Relaxed point defects in Ba3Ga3TaSi2O14 (P321)

Each is one defect in a periodic cell, named by the atoms that it adds and removes. Nearby atoms may have rearranged, and its site needn't be the most stable one. Unless it was free, the lattice is the bulk crystal's, which may come from another functional.

One O vacancy (Ba9Ga9O41Si6Ta3, charge +2), loosely relaxed in r2SCAN:
68
Lattice="8.5381 0 -5.1954 -4.269 7.3942 -5.1954 4.269 7.3942 5.1954" pbc="T T T"
Ga 5.388 5.496 -7.803
Ga 2.068 7.395 -7.833
Ga 5.387 9.331 -7.786
O 2.887 6.592 -6.426
O 5.702 6.641 -6.424
O 4.351 9.02 -6.322
Ba 2.343 4.154 -5.295
Ta 4.267 7.361 -5.275
Ba -0.564 7.367 -5.159
Ba 7.903 7.413 -5.203
Ba 2.452 10.552 -5.223
Ba 6.718 11.61 -5.205
Ba 6.652 3.238 -5.146
O 4.19 5.635 -4.275
O 7.07 0.761 -4.127
O 2.932 8.219 -4.075
O -2.918 8.338 -4.112
O 0.077 9.797 -4.095
O 8.546 9.834 -4.098
O 8.621 13.205 -4.079
O 4.19 2.48 -4.046
O 5.612 7.952 -3.873
O 4.77 10.863 -3.353
O 2.794 12.613 -3.413
O 5.263 13.444 -3.362
O 0.535 3.508 -3.328
O -1.412 5.238 -3.29
O 9.354 6.121 -3.304
O 8.913 3.56 -3.237
O 1.102 6.065 -3.248
O 6.837 5.283 -3.036
Ga 4.989 5.457 -2.691
Si 4.258 12.307 -2.729
Si 0.07 4.932 -2.632
Si 8.404 4.985 -2.57
Ga 2.243 7.388 -2.632
Ga 5.347 9.256 -2.633
Ga 1.125 12.903 -2.63
Ga 1.09 1.927 -2.515
Si 4.221 2.449 -2.453
Ga 10.501 7.348 -2.508
Si 0.094 9.808 -2.502
Si 8.533 9.854 -2.503
O 5.24 1.306 -1.859
O 7.044 9.531 -1.873
O -1.42 9.571 -1.88
O 0.582 11.268 -1.899
O 9.035 11.288 -1.873
O 2.756 2.148 -1.759
O 4.679 3.884 -1.777
O 1.103 8.66 -1.822
O 9.517 8.727 -1.797
O 3.63 6.493 -1.554
O 11.495 6.498 -1.273
O -0.149 1.606 -1.238
O 1.405 14.062 -1.248
O 4.343 8.982 -1.099
O 4.213 12.316 -1.133
O 0.087 4.913 -1.034
O 8.531 5.028 -0.982
Ba 2.389 10.706 0.034
Ba 2.429 4.12 0.134
Ba 8.008 7.453 0.108
Ta 4.147 7.535 0.165
O 4.431 5.794 0.98
O 2.654 8.092 1.082
O 5.602 8.202 1.199
Ta 4.274 7.416 5.16

One O vacancy (Ba9Ga9O41Si6Ta3, charge +1, atomic moments summing to 0.6 μB), loosely relaxed in r2SCAN:
68
Lattice="8.5381 0 -5.1954 -4.269 7.3942 -5.1954 4.269 7.3942 5.1954" pbc="T T T"
Ga 5.369 5.488 -7.792
Ga 2.103 7.407 -7.792
Ga 5.371 9.289 -7.795
O 2.898 6.562 -6.386
O 5.689 6.617 -6.397
O 4.234 8.982 -6.409
Ba 6.688 3.218 -5.15
Ba 2.425 4.202 -5.21
Ba -0.569 7.381 -5.2
Ta 4.282 7.378 -5.223
Ba 7.942 7.392 -5.202
Ba 2.445 10.558 -5.213
Ba 6.708 11.59 -5.195
O 7.128 0.779 -4.073
O 4.25 2.456 -4.074
O 4.267 5.774 -4.067
O -2.878 8.247 -4.079
O 5.68 8.206 -4.065
O 0.027 9.82 -4.097
O 8.571 9.849 -4.073
O 8.577 13.177 -4.054
O 2.917 8.212 -4.03
O 0.529 3.495 -3.353
O 2.789 12.604 -3.372
O 9.029 3.527 -3.304
O -1.471 5.182 -3.335
O 6.999 5.211 -3.259
O 0.996 6.077 -3.334
O 9.482 6.091 -3.349
O 4.778 10.901 -3.348
O 5.238 13.498 -3.335
Si 0.02 4.916 -2.684
Si 8.508 4.948 -2.655
Si 4.27 12.33 -2.703
Ga 1.096 1.892 -2.573
Ga 2.121 7.383 -2.623
Ga 5.368 9.29 -2.638
Ga 1.104 12.901 -2.621
Si 4.265 2.464 -2.478
Ga 5.26 5.562 -2.53
Ga 10.54 7.361 -2.505
Si 0.027 9.833 -2.504
Si 8.539 9.857 -2.478
O -1.465 9.572 -1.853
O 0.528 11.28 -1.883
O 5.268 1.325 -1.841
O 2.778 2.152 -1.831
O 4.732 3.897 -1.816
O 1.024 8.692 -1.833
O 9.493 8.698 -1.788
O 7.042 9.575 -1.85
O 9.049 11.279 -1.829
O 3.053 6.509 -1.272
O -0.079 1.591 -1.217
O 11.474 6.511 -1.22
O 4.327 8.884 -1.178
O 1.41 14.019 -1.215
O 0.035 4.915 -1.089
O 8.545 4.997 -1.059
O 4.254 12.303 -1.108
Ta 0.012 0.003 -0.012
Ba 2.419 4.132 0.028
Ba 2.398 10.671 -0.013
Ba 7.937 7.418 0.073
Ta 4.1 7.459 0.117
O 4.373 5.766 1.033
O 2.74 8.174 1.165
O 5.6 8.169 1.165

One Ba vacancy (Ba8Ga9O42Si6Ta3, charge -2), relaxed in r2SCAN:
68
Lattice="8.5381 0 -5.1954 -4.269 7.3942 -5.1954 4.269 7.3942 5.1954" pbc="T T T"
Ga 5.349 5.507 -7.768
Ga 2.047 7.396 -7.79
Ga 5.376 9.31 -7.773
O 2.958 6.587 -6.415
O 5.707 6.617 -6.361
O 4.308 9.03 -6.323
Ba 6.695 3.154 -5.199
Ba 2.373 4.242 -5.155
Ta -4.156 7.396 -5.188
Ta 4.283 7.393 -5.202
Ba 7.985 7.406 -5.227
Ba 2.384 10.527 -5.235
Ba 6.708 11.651 -5.208
O 4.281 2.46 -4.121
O 8.505 9.874 -4.069
O 0.054 10.081 -4.065
O 7.138 0.765 -4.045
O 4.266 5.776 -4.049
O 5.709 8.134 -4.002
O -2.907 8.225 -3.991
O 2.938 8.2 -4.002
O 8.57 13.158 -4.041
O 4.767 10.862 -3.47
O 7.047 5.202 -3.37
O 2.763 12.536 -3.359
O 0.479 3.466 -3.347
O 9.066 3.537 -3.328
O 0.992 6.008 -3.339
O 9.495 6.128 -3.336
O 5.228 13.443 -3.331
O -1.533 5.051 -3.241
Si -0.009 4.898 -2.683
Si 8.531 4.96 -2.699
Ga 2.015 7.375 -2.657
Si 4.259 12.256 -2.719
Ga 1.095 1.861 -2.595
Ga 5.36 5.522 -2.613
Ga 10.637 7.416 -2.558
Ga 5.331 9.285 -2.627
Ga 1.076 12.876 -2.615
Si 4.276 2.466 -2.516
Si 0.009 9.905 -2.498
Si 8.497 9.877 -2.474
O 5.292 1.363 -1.88
O 2.76 2.313 -1.933
O 4.793 3.906 -1.879
O 0.97 8.719 -1.879
O 9.482 8.72 -1.834
O -1.478 9.63 -1.84
O 7.005 9.605 -1.836
O 0.509 11.303 -1.759
O 8.987 11.298 -1.807
O 1.351 14.028 -1.25
O -0.028 1.62 -1.176
O 2.849 6.599 -1.196
O 5.654 6.603 -1.173
O 4.239 8.987 -1.192
O 4.319 12.077 -1.153
O 0.024 4.915 -1.078
O 8.508 4.959 -1.106
O 11.409 6.593 -1.147
Ba 2.445 4.152 -0.025
Ta 4.226 7.394 -0.022
Ba 7.938 7.391 0.038
Ba 2.444 10.64 0.022
O 4.234 5.792 1.158
O 2.857 8.212 1.171
O 5.642 8.176 1.151

One Ga vacancy (Ba9Ga8O42Si6Ta3, charge -3), loosely relaxed in r2SCAN:
68
Lattice="8.5381 0 -5.1954 -4.269 7.3942 -5.1954 4.269 7.3942 5.1954" pbc="T T T"
Ga 2.126 7.388 -7.798
Ga 5.397 9.274 -7.764
Ga 5.357 5.533 -7.729
O 4.747 3.921 -6.961
O 5.755 6.838 -6.537
O 2.95 6.558 -6.411
O 4.235 9.095 -6.394
Ba 8.167 7.392 -5.463
Ba 6.681 3.168 -5.158
Ta -4.187 7.398 -5.164
Ba 2.386 10.625 -5.192
Ba 6.726 11.632 -5.179
Ba 2.393 4.293 -5.103
Ta 4.237 7.509 -5.148
Ba -0.354 7.402 -4.933
O 4.378 5.764 -4.169
O 2.95 8.361 -4.197
O 4.22 2.375 -4.121
O -2.8 8.257 -4.05
O 0.009 9.962 -4.081
O 7.212 0.853 -3.98
O 5.746 8.204 -4.014
O 8.551 9.906 -4.039
O 8.503 13.217 -3.967
O 0.927 5.818 -3.451
O 0.409 3.285 -3.41
O -1.579 5.017 -3.35
O 2.813 12.619 -3.377
O 5.273 13.494 -3.401
O 9.051 3.524 -3.339
O 7.041 5.152 -3.319
O 9.472 6.136 -3.33
O 4.809 10.905 -3.311
Si -0.044 4.76 -2.765
Si 8.538 4.939 -2.69
Ga 5.327 5.494 -2.653
Si 4.293 12.355 -2.718
Ga 10.616 7.415 -2.564
Ga 5.359 9.253 -2.564
Si 4.228 2.405 -2.525
Si 0.041 10.047 -2.471
Si 8.536 9.892 -2.447
O 5.199 1.253 -1.86
O 2.734 2.191 -1.895
O 4.767 3.841 -1.931
O -1.506 9.808 -1.877
O 0.504 11.528 -1.897
O 9.516 8.731 -1.797
O 7.052 9.601 -1.804
O 0.961 8.976 -1.73
O -0.076 4.754 -1.154
O 5.606 6.536 -1.194
O 11.464 6.616 -1.158
O -0.026 1.61 -1.121
O 8.562 4.97 -1.092
O 4.301 12.387 -1.129
O 1.482 14.016 -1.075
O 2.754 6.438 -1.013
O 4.391 8.973 -1.044
Ta 4.057 7.247 -0.086
Ba 2.412 10.557 -0.142
Ba 2.358 4.101 -0.025
Ba 7.828 7.382 -0.022
O 4.162 5.668 1.115
O 2.876 8.224 1.211
O 5.631 7.728 1.484
Ga 5.39 5.788 2.488
Ga 5.305 9.139 2.589

One Ga vacancy (Ba9Ga8O42Si6Ta3, charge -2, atomic moments summing to 0.9 μB), loosely relaxed in r2SCAN:
68
Lattice="8.5381 0 -5.1954 -4.269 7.3942 -5.1954 4.269 7.3942 5.1954" pbc="T T T"
Ga 2.126 7.388 -7.8
Ga 5.385 9.27 -7.768
Ga 5.348 5.535 -7.729
O 4.752 3.913 -6.982
O 5.745 6.821 -6.516
O 2.945 6.556 -6.407
O 4.245 9.085 -6.382
Ba 8.095 7.375 -5.396
Ba 6.668 3.157 -5.153
Ta -4.19 7.404 -5.164
Ba 2.411 10.642 -5.216
Ba 6.711 11.644 -5.163
Ba 2.428 4.266 -5.134
Ta 4.217 7.505 -5.138
Ba -0.383 7.407 -4.994
O 4.365 5.761 -4.166
O 2.911 8.356 -4.192
O 4.227 2.377 -4.126
O 8.562 9.888 -4.064
O 0.02 9.955 -4.093
O 7.223 0.856 -3.974
O 5.723 8.193 -4.002
O -2.787 8.252 -4.046
O 8.507 13.219 -3.971
O 0.428 3.312 -3.4
O 0.929 5.845 -3.414
O 2.812 12.612 -3.361
O 5.271 13.492 -3.39
O 9.058 3.522 -3.338
O -1.57 5.026 -3.347
O 7.046 5.16 -3.327
O 9.48 6.133 -3.338
O 4.806 10.903 -3.298
Si -0.056 4.76 -2.747
Si 8.543 4.941 -2.695
Ga 5.33 5.494 -2.656
Si 4.294 12.353 -2.703
Ga 10.621 7.412 -2.569
Ga 5.357 9.254 -2.556
Si 4.235 2.407 -2.529
Si 8.543 9.882 -2.468
Si 0.009 10.072 -2.492
O 5.208 1.259 -1.861
O 2.741 2.18 -1.897
O 4.765 3.845 -1.933
O -1.501 9.794 -1.875
O 0.51 11.51 -1.89
O 9.518 8.725 -1.808
O 0.96 8.96 -1.795
O 7.057 9.599 -1.822
O 5.599 6.539 -1.196
O 11.477 6.619 -1.163
O -0.015 1.625 -1.115
O -0.073 4.786 -1.142
O 8.565 4.972 -1.096
O 4.307 12.388 -1.111
O 1.486 14.016 -1.075
O 2.734 6.45 -1.001
O 4.386 8.976 -1.035
Ta 4.063 7.245 -0.082
Ba 2.448 10.573 -0.113
Ba 2.344 4.104 -0.045
Ba 7.833 7.382 -0.025
O 4.17 5.655 1.119
O 2.891 8.233 1.215
O 5.626 7.732 1.477
Ga 5.399 5.793 2.492
Ga 5.309 9.137 2.59

One Ta vacancy (Ba9Ga9O42Si6Ta2, charge -5), loosely relaxed in r2SCAN:
68
Lattice="8.5381 0 -5.1954 -4.269 7.3942 -5.1954 4.269 7.3942 5.1954" pbc="T T T"
Ga 5.433 6.019 -7.929
Ga 2.508 7.072 -7.934
Ga 4.875 9.081 -7.934
O 4.92 3.783 -6.953
O 0.819 8.641 -6.952
O 7.075 9.769 -6.956
O 5.639 6.469 -6.131
O 2.789 6.676 -6.134
O 4.388 9.043 -6.135
Ba 6.752 3.067 -5.234
Ba 2.445 4.175 -5.18
Ba -0.718 7.408 -5.228
Ba 7.974 7.421 -5.181
Ba 2.393 10.59 -5.176
Ba 6.779 11.706 -5.227
Ta 4.272 7.396 -5.102
O 4.238 2.438 -4.031
O 8.582 9.845 -4.034
O -0.004 9.9 -4.034
O 4.123 5.785 -3.9
O 5.742 8.075 -3.902
O 2.95 8.33 -3.9
O 0.535 3.597 -3.467
O 9.427 6.05 -3.472
O 2.855 12.538 -3.47
O 7.406 1.243 -3.431
O 9.09 3.452 -3.387
O 6.999 5.034 -3.359
O -1.552 5.18 -3.381
O 0.862 6.209 -3.355
O -2.616 7.75 -3.418
O 4.945 10.939 -3.356
O 8.029 13.178 -3.424
O 5.272 13.543 -3.384
Si -0.026 4.93 -2.762
Si 8.55 4.9 -2.766
Si 4.288 12.351 -2.763
Ga 5.344 5.446 -2.611
Ga 2.046 7.439 -2.612
Ga 5.422 9.301 -2.611
Si 4.219 2.418 -2.422
Si 8.609 9.84 -2.426
Si -0.013 9.929 -2.426
O 2.653 2.326 -1.828
O 4.749 3.87 -1.797
O 9.47 8.528 -1.832
O 0.976 8.742 -1.799
O 7.087 9.574 -1.8
O 0.694 11.329 -1.833
O 2.916 6.515 -1.309
O 5.716 6.66 -1.308
O 4.191 9.012 -1.304
O -0.006 4.93 -1.156
O 8.54 4.916 -1.159
O 4.28 12.335 -1.156
Ta 4.274 7.393 -0.129
Ba 2.415 4.286 0.06
Ba 7.89 7.341 0.058
Ba 2.509 10.559 0.059
O 4.447 5.757 0.929
O 2.767 8.059 0.928
O 5.602 8.361 0.932
Ga 4.929 5.711 2.731
Ga 2.484 7.665 2.73
Ga 5.4 8.807 2.732
O 3.173 6.109 3.397
O 5.92 7.087 3.41
O 3.709 8.978 3.404

One Ta vacancy (Ba9Ga9O42Si6Ta2, charge -4, atomic moments summing to 0.9 μB), loosely relaxed in r2SCAN:
68
Lattice="8.5381 0 -5.1954 -4.269 7.3942 -5.1954 4.269 7.3942 5.1954" pbc="T T T"
O 5.734 7.615 -8.601
Ga 4.904 9.128 -7.87
Ga 5.393 5.749 -7.751
Ga 2.369 7.277 -7.84
O 6.974 9.66 -7.088
O 4.878 3.922 -7.046
O 0.841 8.53 -7.013
O 2.865 6.637 -6.168
O 5.697 6.458 -6.076
O 4.395 9.038 -6.091
Ba 6.774 11.732 -5.287
Ba 6.778 3.073 -5.232
Ba -0.789 7.365 -5.227
Ba 2.426 4.172 -5.123
Ta 4.295 7.381 -5.067
Ba 8.006 7.402 -5.131
Ba 2.417 10.606 -5.125
O 4.276 2.399 -4.058
O -0.032 9.835 -4.091
O 8.57 9.936 -4.078
O 4.142 5.762 -3.883
O 5.759 8.086 -3.886
O 2.939 8.294 -3.905
O 8.096 13.416 -3.501
O 7.403 1.371 -3.366
O 0.565 3.538 -3.393
O 9.136 3.495 -3.378
O -1.541 5.136 -3.354
O 7.041 5.072 -3.366
O 9.459 6.122 -3.38
O 0.869 6.157 -3.377
O 4.918 10.955 -3.384
O 2.823 12.556 -3.392
O 5.308 13.531 -3.397
Si 4.297 12.366 -2.754
Si -0.011 4.896 -2.737
Si 8.576 4.93 -2.744
Ga 5.376 5.417 -2.602
Ga 2.029 7.407 -2.616
Ga 5.417 9.33 -2.618
Si -0.068 9.877 -2.485
Si 8.596 9.911 -2.474
Si 4.257 2.365 -2.45
O 9.488 8.652 -1.86
O 0.581 11.285 -1.863
O 2.707 2.279 -1.837
O 4.824 3.797 -1.818
O 0.922 8.709 -1.832
O 7.091 9.66 -1.829
O 2.912 6.509 -1.31
O 5.72 6.643 -1.305
O 4.198 9.014 -1.313
O 0.014 4.942 -1.132
O 8.542 4.906 -1.137
O 4.321 12.343 -1.146
Ta 4.277 7.39 -0.128
Ba 2.44 4.288 0.032
Ba 7.891 7.35 0.018
Ba 2.505 10.559 -0.01
O 4.429 5.752 0.923
O 2.774 8.088 0.917
O 5.613 8.343 0.929
Ga 4.949 5.704 2.713
Ga 2.472 7.659 2.714
Ga 5.383 8.837 2.72
O 3.188 6.122 3.401
O 5.896 7.097 3.413
O 3.7 8.971 3.42

One interstitial O atom (Ba9Ga9O43Si6Ta3, charge -2), loosely relaxed in r2SCAN:
70
Lattice="8.5381 0 -5.1954 -4.269 7.3942 -5.1954 4.269 7.3942 5.1954" pbc="T T T"
Ga 5.312 9.224 -7.799
Ga 5.167 5.552 -7.675
Ga 2.27 7.593 -7.665
O 3.83 8.743 -6.832
O 3.049 6.4 -6.48
O 5.689 6.733 -6.361
Ba 2.357 4.13 -5.338
Ba 2.459 10.613 -5.3
Ba 6.664 3.181 -5.23
Ba 7.923 7.398 -5.18
Ba -0.578 7.512 -5.25
Ba 6.664 11.556 -5.171
Ta 4.281 7.469 -5.108
O 4.989 9.352 -4.711
O 7.04 0.745 -4.188
O 2.644 8.096 -4.185
O 4.272 2.477 -4.11
O 4.072 5.712 -4.122
O -2.908 8.21 -4.099
O 8.567 9.847 -4.113
O -0.012 9.936 -4.073
O 8.538 13.185 -4.063
O 5.67 7.43 -3.537
O 9.46 6.138 -3.365
O 9.196 3.533 -3.308
O 0.5 3.552 -3.326
O 7.047 5.022 -3.303
O 0.745 6.173 -3.274
O -1.649 5.051 -3.174
O 2.83 12.368 -3.234
O 5.03 13.831 -3.046
O 5.286 11.219 -2.875
Ga 5.423 9.255 -2.834
Si 8.563 4.921 -2.697
Ga 5.34 5.681 -2.715
Ga 1.097 1.918 -2.62
Si -0.108 4.925 -2.64
Ga 2.019 7.37 -2.634
Ga 1.099 12.862 -2.609
Si 4.278 2.566 -2.516
Si 8.558 9.811 -2.514
Si -0.034 9.87 -2.481
Si 4.318 12.468 -2.483
O 2.788 2.231 -1.866
O 4.704 4.025 -1.911
O 9.632 8.735 -1.88
O 7.106 9.356 -1.923
O -1.521 9.512 -1.85
O 5.312 1.5 -1.803
O 0.982 8.739 -1.848
O 0.427 11.296 -1.797
O 8.933 11.258 -1.819
O 11.448 6.513 -1.255
O 4.317 8.962 -1.32
O -0.043 1.596 -1.236
O 2.914 6.611 -1.237
O 1.409 14.031 -1.24
O 8.598 4.962 -1.098
O 0.003 4.914 -1.04
O 5.711 6.43 -1.005
O 4.123 12.463 -0.888
Ta 4.347 7.434 -0.087
Ba 2.47 4.259 -0.032
Ba 8.035 7.419 0.007
Ba 2.423 10.597 -0.009
O 2.918 8.226 1.106
O 5.697 8.285 1.099
O 4.227 5.856 1.223
Ga 2.157 7.385 2.529
Ta 4.243 7.373 5.148

One interstitial O atom (Ba9Ga9O43Si6Ta3, charge -1, atomic moments summing to 0.9 μB), loosely relaxed in r2SCAN:
70
Lattice="8.5381 0 -5.1954 -4.269 7.3942 -5.1954 4.269 7.3942 5.1954" pbc="T T T"
Ga 5.342 5.512 -7.791
Ga 5.304 9.263 -7.809
Ga 2.221 7.552 -7.663
O 3.889 8.765 -6.744
O 5.647 6.59 -6.347
O 2.807 6.549 -6.224
Ba 2.366 4.133 -5.283
Ba 2.434 10.635 -5.253
Ba 6.654 3.209 -5.202
Ba -0.601 7.436 -5.23
Ba 7.882 7.439 -5.199
Ba 6.706 11.614 -5.17
Ta 4.274 7.384 -5.137
O 5.431 9.052 -4.878
O 7.057 0.805 -4.111
O 4.241 2.476 -4.086
O 4.126 5.68 -4.076
O -2.9 8.188 -4.057
O 0.025 9.902 -4.113
O 8.598 9.866 -4.146
O 2.941 8.293 -3.952
O 8.492 13.22 -3.997
O 5.623 7.513 -3.48
O 9.1 3.527 -3.353
O 9.446 6.129 -3.375
O 0.521 3.538 -3.338
O 7.014 5.089 -3.294
O -1.515 5.182 -3.343
O 0.928 6.138 -3.348
O 2.777 12.627 -3.338
O 4.836 11.012 -3.24
O 5.217 13.63 -3.188
Ga 5.333 9.255 -2.754
Si 8.534 4.928 -2.702
Si -0.016 4.958 -2.699
Ga 1.084 1.908 -2.591
Ga 5.315 5.614 -2.628
Ga 2.074 7.412 -2.606
Si 4.262 12.42 -2.63
Ga 1.072 12.915 -2.596
Si 4.25 2.526 -2.489
Si 8.554 9.847 -2.549
Si -0.019 9.876 -2.518
O 7.044 9.561 -1.985
O 4.716 3.967 -1.861
O 0.938 8.707 -1.857
O 9.524 8.699 -1.88
O -1.526 9.607 -1.91
O 9.035 11.273 -1.874
O 5.252 1.415 -1.807
O 2.765 2.221 -1.83
O 0.505 11.285 -1.846
O -0.045 1.627 -1.185
O 2.915 6.62 -1.195
O 11.411 6.562 -1.209
O 4.344 8.99 -1.19
O 1.372 14.014 -1.171
O 8.591 4.926 -1.105
O -0.014 4.97 -1.102
O 5.692 6.424 -0.982
O 4.172 12.375 -1.035
Ba 2.439 4.253 -0.016
Ta 4.317 7.413 -0.014
Ba 8.019 7.4 0.032
Ta 12.759 7.412 -0.014
Ba 2.445 10.575 -0.039
O 2.911 8.248 1.159
O 5.693 8.215 1.178
O 4.151 5.85 1.263
Ga 2.107 7.383 2.547

One interstitial Ba atom (Ba10Ga9O42Si6Ta3, charge +2), loosely relaxed in r2SCAN:
70
Lattice="8.5381 0 -5.1954 -4.269 7.3942 -5.1954 4.269 7.3942 5.1954" pbc="T T T"
Ga 2.219 7.406 -7.881
Ga 5.194 9.542 -7.91
Ga 5.195 5.23 -7.659
O 4.378 8.861 -6.455
O 2.896 6.546 -6.419
O 5.638 6.305 -6.205
Ba -0.292 7.381 -5.662
Ba 6.691 3.273 -5.207
Ba 2.389 4.14 -5.219
Ta 4.231 7.332 -5.161
Ba 2.469 10.571 -5.231
Ba 6.742 11.669 -5.17
Ba 8.127 7.445 -4.745
O 4.288 2.489 -4.162
O -2.821 8.543 -4.212
O 7.288 0.881 -4.052
O 2.812 8.159 -4.057
O 0.104 9.808 -4.127
O 4.142 5.784 -3.963
O 5.624 8.16 -4.048
O 8.502 9.959 -4.021
O 8.757 13.325 -3.972
O 8.806 3.619 -3.476
O 0.801 6.1 -3.362
O 4.821 10.887 -3.395
O 2.829 12.631 -3.418
O 0.726 3.479 -3.265
O 7.038 5.421 -3.28
O 5.276 13.506 -3.326
O 9.612 6.042 -3.226
O -1.543 4.797 -3.078
Si 4.297 12.3 -2.75
Si 8.494 4.998 -2.65
Ga 1.197 1.807 -2.586
Si 4.349 2.501 -2.576
Si 0.061 4.791 -2.607
Ga 5.305 5.552 -2.577
Ba -1.363 7.389 -2.622
Ga 2.033 7.384 -2.591
Ga 5.29 9.248 -2.611
Si 0.051 10.016 -2.547
Si 8.449 9.769 -2.435
O 5.442 1.411 -1.981
O -1.547 9.96 -2.048
O 2.908 2.085 -1.88
O 4.798 3.909 -1.872
O 9.465 8.616 -1.878
O 0.675 11.352 -1.881
O 0.823 8.703 -1.828
O 6.975 9.403 -1.834
O 8.829 11.158 -1.664
O -0.063 1.627 -1.275
O 2.829 6.548 -1.191
O 4.159 8.975 -1.209
O 4.257 12.259 -1.152
O 1.502 14.108 -1.238
O 8.552 4.852 -1.07
O 5.619 6.615 -1.143
O 11.518 6.59 -1.129
O 0.098 5.024 -1.031
Ta 0.09 0.081 -0.063
Ba 2.456 4.134 0.009
Ta 4.209 7.382 -0.014
Ba 7.914 7.371 0.009
Ba 2.43 10.581 0.004
O 2.798 8.199 1.136
O 4.204 5.793 1.195
O 5.632 8.134 1.157
Ga 5.428 5.599 2.536
Ga 2.182 7.398 2.648

One interstitial Ga atom (Ba9Ga10O42Si6Ta3, charge +3), loosely relaxed in r2SCAN:
70
Lattice="8.5381 0 -5.1954 -4.269 7.3942 -5.1954 4.269 7.3942 5.1954" pbc="T T T"
Ga 4.859 9.161 -8.045
Ga 2.247 7.359 -7.884
Ga 4.899 5.492 -7.623
O 3.274 6.39 -6.666
O 5.854 6.712 -6.485
O 4.271 8.977 -6.346
Ba -0.394 7.426 -5.544
Ba 6.648 11.486 -5.33
Ba 6.722 3.209 -5.22
Ba 2.491 4.128 -5.179
Ba 2.455 10.583 -5.208
Ta 4.334 7.412 -5.139
Ba 8.195 7.453 -4.935
O 4.369 2.426 -4.185
O 4.443 5.719 -4.181
O 2.752 7.94 -4.178
O 0.114 9.772 -4.118
O 8.498 13.159 -4.109
O -2.635 8.025 -3.977
O 5.659 8.197 -4.02
O 8.476 9.954 -4.047
O 7.596 0.954 -3.845
O 9.067 3.492 -3.381
O 7.134 5.276 -3.369
O 4.86 10.916 -3.393
O 5.271 13.541 -3.361
O 9.672 5.982 -3.296
O 2.819 12.546 -3.328
O 0.608 3.806 -3.241
O -1.66 5.291 -3.152
O 0.344 6.659 -2.91
Ga 1.148 2.047 -2.65
Si 8.582 4.915 -2.692
Si 4.344 12.318 -2.721
Ga 1.101 12.823 -2.671
Si 4.395 2.466 -2.597
Ga 5.433 5.514 -2.638
Ga -1.547 7.327 -2.641
Ga 10.642 7.417 -2.624
Ga 5.337 9.306 -2.578
Si -0.134 5.062 -2.5
Ga 2.151 7.618 -2.462
Si 0.052 9.831 -2.526
Si 8.473 9.837 -2.459
O 5.448 1.34 -1.968
O 2.9 2.137 -1.961
O -1.364 9.135 -1.965
O 4.864 3.887 -1.92
O 9.443 8.639 -1.889
O 0.229 11.348 -1.92
O 6.995 9.533 -1.793
O 1.207 8.994 -1.727
O 8.974 11.221 -1.724
O 3.974 8.912 -1.431
O 0.182 1.599 -1.154
O 2.803 6.507 -1.187
O 5.596 6.673 -1.235
O 1.481 13.899 -1.222
O 8.523 4.902 -1.101
O 11.417 6.685 -1.125
O 4.385 12.31 -1.121
O -0.035 4.937 -0.927
Ta 4.202 7.447 -0.056
Ta 0.103 14.679 -0.146
Ba 2.49 4.15 -0.003
Ba 7.871 7.381 -0.012
Ba 2.372 10.741 0.036
O 5.528 8.5 0.976
O 4.298 5.9 1.143
O 2.782 8.248 1.103

One interstitial Ga atom (Ba9Ga10O42Si6Ta3, charge +1), loosely relaxed in r2SCAN:
70
Lattice="8.5381 0 -5.1954 -4.269 7.3942 -5.1954 4.269 7.3942 5.1954" pbc="T T T"
Ga 5.348 5.532 -7.787
Ga 2.096 7.431 -7.791
Ga 5.35 9.268 -7.822
O 4.255 9.044 -6.36
O 5.621 6.594 -6.328
O 2.829 6.68 -6.289
Ba 2.363 10.724 -5.435
Ba 6.74 3.161 -5.2
Ba 2.402 4.221 -5.202
Ba -0.575 7.413 -5.221
Ta 4.285 7.439 -5.212
Ba 7.974 7.376 -5.213
Ba 6.689 11.555 -5.228
O 4.276 2.509 -4.149
O 0.007 9.878 -4.103
O 7.194 0.801 -4.023
O 4.132 5.883 -3.972
O -2.874 8.145 -4.027
O 5.707 8.174 -4.035
O 8.494 9.801 -4.042
O 8.543 13.129 -4.041
O 2.911 8.3 -3.898
O 0.409 3.473 -3.357
O 9.05 3.507 -3.355
O 7.03 5.18 -3.356
O 1.011 5.992 -3.426
O 9.515 6.094 -3.379
O 2.877 12.705 -3.415
O -1.477 5.303 -3.299
O 4.909 10.872 -3.263
O 5.343 13.45 -3.326
Si -0.001 4.918 -2.694
Si 8.54 4.943 -2.724
Si 4.32 12.333 -2.684
Si 4.241 2.507 -2.559
Ga 5.334 5.563 -2.643
Ga 2.096 7.211 -2.619
Ga 10.643 7.369 -2.595
Ga 2.901 9.856 -2.591
Ga 1.188 12.776 -2.585
Ga 5.564 9.181 -2.539
Si -0.018 9.823 -2.507
Si 8.59 9.839 -2.452
O 5.244 1.376 -1.898
O 2.76 2.211 -1.907
O 4.702 3.952 -1.907
O 0.941 8.59 -1.903
O -1.498 9.5 -1.861
O 9.105 11.281 -1.86
O 9.608 8.716 -1.826
O 0.378 11.27 -1.799
O 7.148 9.535 -1.719
O 5.695 6.707 -1.258
O 4.198 8.994 -1.293
O 0.006 1.555 -1.193
O 2.909 6.534 -1.152
O 11.418 6.546 -1.169
O 1.41 13.945 -1.191
O 0.05 4.933 -1.105
O 8.552 4.961 -1.129
O 4.241 12.344 -1.09
Ba 2.434 4.169 0.01
Ta 4.292 7.336 0.027
Ba 8.017 7.391 0.032
Ta 0.013 14.737 -0.028
Ba 2.331 10.667 0.24
O 4.384 5.76 1.137
O 5.665 8.272 1.064
O 2.912 8.174 1.165
Ga 5.341 9.27 2.563
